Relaxed structures: Fm-3m SrO(100) on P-4m2 Si3Ge(110) [diamond structure (100)]

9 cells of SrO(100) on 4 of Si3Ge(110), with [01-1] along [1-10]; the film is strained by +0.6% and +0.2% in the plane and +0.0% along its normal. The learned potential PET-MAD placed the film on the substrate, for up to three pairs of terminations. DFT then relaxed up to 6 Å on each side of the interface, with the rest of the substrate held and the rest of the film rigid, and the same atoms of each slab alone.

The interface (36 Ge, 16 H, 63 O, 108 Si and 63 Sr atoms), relaxed in r2SCAN+rVV10:
286
Lattice="10.9406 0 0 0 10.9919 0 0 0 56" pbc="T T F"
H 3.181 0.549 6.614
H 8.651 0.549 6.614
H 4.9 2.248 6.608
H 10.37 2.248 6.608
H 3.181 6.045 6.614
H 8.651 6.045 6.614
H 4.9 7.744 6.608
H 10.37 7.744 6.608
Si 4.038 1.404 7.481
Si 9.508 1.404 7.481
Si 4.038 6.9 7.481
Si 9.508 6.9 7.481
H 0.775 4.768 7.86
H 6.245 4.768 7.86
H 0.775 10.264 7.86
H 6.245 10.264 7.86
H 1.963 3.562 7.994
H 7.434 3.562 7.994
H 1.963 9.058 7.994
H 7.434 9.058 7.994
Ge 5.4 0.074 8.843
Ge 10.87 0.074 8.843
Ge 5.4 5.57 8.843
Ge 10.87 5.57 8.843
Si 2.776 2.713 8.9
Si 8.246 2.713 8.9
Si 2.776 8.209 8.9
Si 8.246 8.209 8.9
Si 1.348 1.402 10.215
Si 6.818 1.402 10.215
Si 4.125 4.102 10.215
Si 9.596 4.102 10.215
Si 1.348 6.898 10.215
Si 6.818 6.898 10.215
Si 4.125 9.598 10.215
Si 9.596 9.598 10.215
Si 0.007 2.755 11.595
Si 5.477 2.755 11.595
Ge 2.729 5.493 11.579
Ge 8.199 5.493 11.579
Si 0.007 8.251 11.595
Si 5.477 8.251 11.595
Ge 2.729 10.989 11.579
Ge 8.199 10.989 11.579
Si 4.098 1.408 12.95
Si 9.569 1.408 12.95
Si 4.098 6.904 12.95
Si 9.569 6.904 12.95
Si 1.374 4.09 12.959
Si 6.844 4.09 12.959
Si 1.374 9.586 12.959
Si 6.844 9.586 12.959
Ge 0 0 14.323
Ge 5.47 0 14.323
Si 2.735 2.748 14.323
Si 8.205 2.748 14.323
Ge 0 5.496 14.323
Ge 5.47 5.496 14.323
Si 2.735 8.244 14.323
Si 8.205 8.244 14.323
Si 1.368 1.401 15.69
Si 6.838 1.401 15.69
Si 4.103 4.095 15.69
Si 9.573 4.095 15.69
Si 1.368 6.897 15.69
Si 6.838 6.897 15.69
Si 4.103 9.591 15.69
Si 9.573 9.591 15.69
Ge 2.735 0 17.058
Ge 8.205 0 17.058
Si 0 2.748 17.058
Si 5.47 2.748 17.058
Ge 2.735 5.496 17.058
Ge 8.205 5.496 17.058
Si 0 8.244 17.058
Si 5.47 8.244 17.058
Si 4.103 1.401 18.426
Si 9.573 1.401 18.426
Si 1.368 4.095 18.426
Si 6.838 4.095 18.426
Si 4.103 6.897 18.426
Si 9.573 6.897 18.426
Si 1.368 9.591 18.426
Si 6.838 9.591 18.426
Ge 0 0 19.793
Ge 5.47 0 19.793
Si 2.735 2.748 19.793
Si 8.205 2.748 19.793
Ge 0 5.496 19.793
Ge 5.47 5.496 19.793
Si 2.735 8.244 19.793
Si 8.205 8.244 19.793
Si 1.368 1.401 21.161
Si 6.838 1.401 21.161
Si 4.103 4.095 21.161
Si 9.573 4.095 21.161
Si 1.368 6.897 21.161
Si 6.838 6.897 21.161
Si 4.103 9.591 21.161
Si 9.573 9.591 21.161
Ge 2.735 0 22.528
Ge 8.205 0 22.528
Si 0 2.748 22.528
Si 5.47 2.748 22.528
Ge 2.735 5.496 22.528
Ge 8.205 5.496 22.528
Si 0 8.244 22.528
Si 5.47 8.244 22.528
Si 4.103 1.401 23.896
Si 9.573 1.401 23.896
Si 1.368 4.095 23.896
Si 6.838 4.095 23.896
Si 4.103 6.897 23.896
Si 9.573 6.897 23.896
Si 1.368 9.591 23.896
Si 6.838 9.591 23.896
Ge 0 0 25.263
Ge 5.47 0 25.263
Si 2.735 2.748 25.263
Si 8.205 2.748 25.263
Ge 0 5.496 25.263
Ge 5.47 5.496 25.263
Si 2.735 8.244 25.263
Si 8.205 8.244 25.263
Si 1.413 1.37 26.613
Si 9.541 4.115 26.572
Si 6.863 6.865 26.625
Si 4.087 9.616 26.595
Si 9.521 9.632 26.618
Si 6.837 1.399 26.724
Si 4.184 4.018 26.679
Si 1.346 6.92 26.66
Si 10.844 2.67 27.81
Ge 2.823 5.495 27.934
Si 5.394 8.196 27.87
Ge 8.269 5.501 28.03
Si 10.868 8.322 27.987
Ge 2.8 0.005 28.066
Ge 8.212 10.984 28.112
Si 5.537 2.733 28.254
Si 1.348 3.986 29.044
Si 6.767 9.427 29.245
Si 1.276 9.679 29.334
Si 9.679 1.405 29.421
Si 4.138 6.882 29.36
Si 9.583 6.956 29.449
Si 7.06 4.131 29.556
Si 4.12 1.316 29.688
Si 1.959 2.211 30.49
Si 2.343 7.982 30.547
Ge 0.604 6.065 30.599
Si 7.697 7.801 30.698
Ge 5.975 5.979 30.751
Ge 0.365 0.331 30.858
Si 8.74 2.961 30.902
Ge 5.389 10.412 30.917
Si 0.146 3.813 31.141
Si 4.017 8.705 32.062
Si 7.72 9.801 32.072
Si 4.044 6.151 32.256
O 3.869 9.326 33.636
Sr 2.069 0.364 33.79
Sr 9.594 0.479 33.805
Sr 5.997 3.898 33.844
O 7.6 9.528 33.779
Sr 2.128 3.893 33.869
O 4.2 5.829 33.931
Sr 9.57 7.546 33.876
Sr 5.801 0.514 33.961
Sr 9.494 3.969 34.007
Sr 6.119 7.515 33.985
Sr 1.926 7.62 34.025
O 4 2.157 34.073
O 0.323 9.43 34.143
O 7.613 2.104 34.206
O 0.401 2.167 34.187
O 0.337 5.816 34.188
O 7.739 5.771 34.15
O 5.815 0.233 36.475
O 2.23 0.264 36.485
O 9.475 0.294 36.55
Sr 3.999 2.151 36.51
O 2.228 3.996 36.521
O 5.835 3.987 36.505
Sr 4.039 5.775 36.524
O 2.237 7.622 36.506
O 5.853 7.664 36.464
O 9.449 7.657 36.493
Sr 0.34 9.498 36.539
Sr 4 9.454 36.522
Sr 7.699 9.498 36.525
Sr 0.387 2.123 36.57
Sr 7.684 2.131 36.577
O 9.498 3.952 36.584
Sr 0.369 5.768 36.583
Sr 7.698 5.77 36.574
Sr 2.201 0.298 39.103
Sr 5.848 0.298 39.103
Sr 9.495 0.298 39.103
O 0.378 2.13 39.103
O 4.025 2.13 39.103
O 7.671 2.13 39.103
Sr 2.201 3.962 39.103
Sr 5.848 3.962 39.103
Sr 9.495 3.962 39.103
O 0.378 5.794 39.103
O 4.025 5.794 39.103
O 7.671 5.794 39.103
Sr 2.201 7.626 39.103
Sr 5.848 7.626 39.103
Sr 9.495 7.626 39.103
O 0.378 9.458 39.103
O 4.025 9.458 39.103
O 7.671 9.458 39.103
O 2.201 0.298 41.678
O 5.848 0.298 41.678
O 9.495 0.298 41.678
Sr 0.378 2.13 41.678
Sr 4.025 2.13 41.678
Sr 7.671 2.13 41.678
O 2.201 3.962 41.678
O 5.848 3.962 41.678
O 9.495 3.962 41.678
Sr 0.378 5.794 41.678
Sr 4.025 5.794 41.678
Sr 7.671 5.794 41.678
O 2.201 7.626 41.678
O 5.848 7.626 41.678
O 9.495 7.626 41.678
Sr 0.378 9.458 41.678
Sr 4.025 9.458 41.678
Sr 7.671 9.458 41.678
Sr 2.201 0.298 44.253
Sr 5.848 0.298 44.253
Sr 9.495 0.298 44.253
O 0.378 2.13 44.253
O 4.025 2.13 44.253
O 7.671 2.13 44.253
Sr 2.201 3.962 44.253
Sr 5.848 3.962 44.253
Sr 9.495 3.962 44.253
O 0.378 5.794 44.253
O 4.025 5.794 44.253
O 7.671 5.794 44.253
Sr 2.201 7.626 44.253
Sr 5.848 7.626 44.253
Sr 9.495 7.626 44.253
O 0.378 9.458 44.253
O 4.025 9.458 44.253
O 7.671 9.458 44.253
O 2.199 0.299 46.828
O 5.846 0.299 46.828
O 9.493 0.299 46.828
Sr 0.379 2.132 46.829
Sr 4.025 2.132 46.829
Sr 7.672 2.132 46.829
O 2.199 3.963 46.828
O 5.846 3.963 46.828
O 9.493 3.963 46.828
Sr 0.379 5.796 46.829
Sr 4.025 5.796 46.829
Sr 7.672 5.796 46.829
O 2.199 7.627 46.828
O 5.846 7.627 46.828
O 9.493 7.627 46.828
Sr 0.379 9.46 46.829
Sr 4.025 9.46 46.829
Sr 7.672 9.46 46.829
O 0.376 2.125 49.304
O 4.023 2.125 49.304
O 7.67 2.125 49.304
O 0.376 5.789 49.304
O 4.023 5.789 49.304
O 7.67 5.789 49.304
O 0.376 9.453 49.304
O 4.023 9.453 49.304
O 7.67 9.453 49.304
Sr 2.201 0.298 49.372
Sr 5.848 0.298 49.372
Sr 9.494 0.298 49.372
Sr 2.201 3.962 49.372
Sr 5.848 3.962 49.372
Sr 9.494 3.962 49.372
Sr 2.201 7.626 49.372
Sr 5.848 7.626 49.372
Sr 9.494 7.626 49.372

The strained slab of Fm-3m SrO(100) alone (63 O and 63 Sr atoms), relaxed in r2SCAN+rVV10:
126
Lattice="10.9406 0 0 0 10.9919 0 0 0 28.8" pbc="T T F"
Sr 2.219 0.253 6.722
Sr 5.866 0.253 6.722
Sr 9.513 0.253 6.722
Sr 2.219 3.917 6.722
Sr 5.866 3.917 6.722
Sr 9.513 3.917 6.722
Sr 2.219 7.581 6.722
Sr 5.866 7.581 6.722
Sr 9.513 7.581 6.722
O 0.395 2.084 6.779
O 4.042 2.084 6.779
O 7.689 2.083 6.779
O 0.395 5.747 6.779
O 4.042 5.747 6.779
O 7.689 5.747 6.779
O 0.395 9.412 6.779
O 4.042 9.412 6.779
O 7.689 9.412 6.779
O 2.219 0.253 9.235
O 5.866 0.253 9.235
O 9.513 0.253 9.235
O 2.219 3.917 9.235
O 5.866 3.917 9.235
O 9.513 3.917 9.235
O 2.219 7.581 9.235
O 5.866 7.581 9.235
O 9.513 7.581 9.235
Sr 0.396 2.085 9.26
Sr 4.043 2.085 9.26
Sr 7.689 2.085 9.26
Sr 0.396 5.749 9.26
Sr 4.043 5.749 9.26
Sr 7.689 5.749 9.26
Sr 0.396 9.413 9.26
Sr 4.043 9.413 9.26
Sr 7.689 9.413 9.26
Sr 2.22 0.254 11.825
Sr 5.867 0.254 11.825
Sr 9.513 0.254 11.825
O 0.396 2.086 11.825
O 4.043 2.086 11.825
O 7.69 2.086 11.825
Sr 2.22 3.917 11.825
Sr 5.867 3.917 11.825
Sr 9.513 3.917 11.825
O 0.396 5.75 11.825
O 4.043 5.75 11.825
O 7.69 5.75 11.825
Sr 2.22 7.582 11.825
Sr 5.867 7.582 11.825
Sr 9.513 7.582 11.825
O 0.396 9.414 11.825
O 4.043 9.414 11.825
O 7.69 9.414 11.825
O 2.22 0.254 14.4
O 5.867 0.254 14.4
O 9.513 0.254 14.4
Sr 0.396 2.086 14.4
Sr 4.043 2.086 14.4
Sr 7.69 2.086 14.4
O 2.22 3.917 14.4
O 5.867 3.917 14.4
O 9.513 3.917 14.4
Sr 0.396 5.75 14.4
Sr 4.043 5.75 14.4
Sr 7.69 5.75 14.4
O 2.22 7.582 14.4
O 5.867 7.582 14.4
O 9.513 7.582 14.4
Sr 0.396 9.414 14.4
Sr 4.043 9.414 14.4
Sr 7.69 9.414 14.4
Sr 2.22 0.254 16.975
Sr 5.867 0.254 16.975
Sr 9.513 0.254 16.975
O 0.396 2.086 16.975
O 4.043 2.086 16.975
O 7.69 2.086 16.975
Sr 2.22 3.917 16.975
Sr 5.867 3.917 16.975
Sr 9.513 3.917 16.975
O 0.396 5.75 16.975
O 4.043 5.75 16.975
O 7.69 5.75 16.975
Sr 2.22 7.582 16.975
Sr 5.867 7.582 16.975
Sr 9.513 7.582 16.975
O 0.396 9.414 16.975
O 4.043 9.414 16.975
O 7.69 9.414 16.975
O 2.218 0.255 19.55
O 5.865 0.255 19.55
O 9.511 0.255 19.55
Sr 0.397 2.087 19.551
Sr 4.044 2.087 19.551
Sr 7.691 2.087 19.551
O 2.218 3.918 19.55
O 5.865 3.918 19.55
O 9.511 3.918 19.55
Sr 0.397 5.751 19.551
Sr 4.044 5.751 19.551
Sr 7.691 5.751 19.551
O 2.218 7.582 19.55
O 5.865 7.582 19.55
O 9.511 7.582 19.55
Sr 0.397 9.415 19.551
Sr 4.044 9.415 19.551
Sr 7.691 9.415 19.551
O 0.395 2.081 22.026
O 4.042 2.081 22.026
O 7.689 2.081 22.026
O 0.395 5.745 22.026
O 4.042 5.745 22.026
O 7.689 5.745 22.026
O 0.395 9.409 22.026
O 4.042 9.409 22.026
O 7.689 9.409 22.026
Sr 2.219 0.254 22.094
Sr 5.866 0.254 22.094
Sr 9.513 0.254 22.094
Sr 2.219 3.918 22.094
Sr 5.866 3.918 22.094
Sr 9.513 3.918 22.094
Sr 2.219 7.582 22.094
Sr 5.866 7.582 22.094
Sr 9.513 7.582 22.094
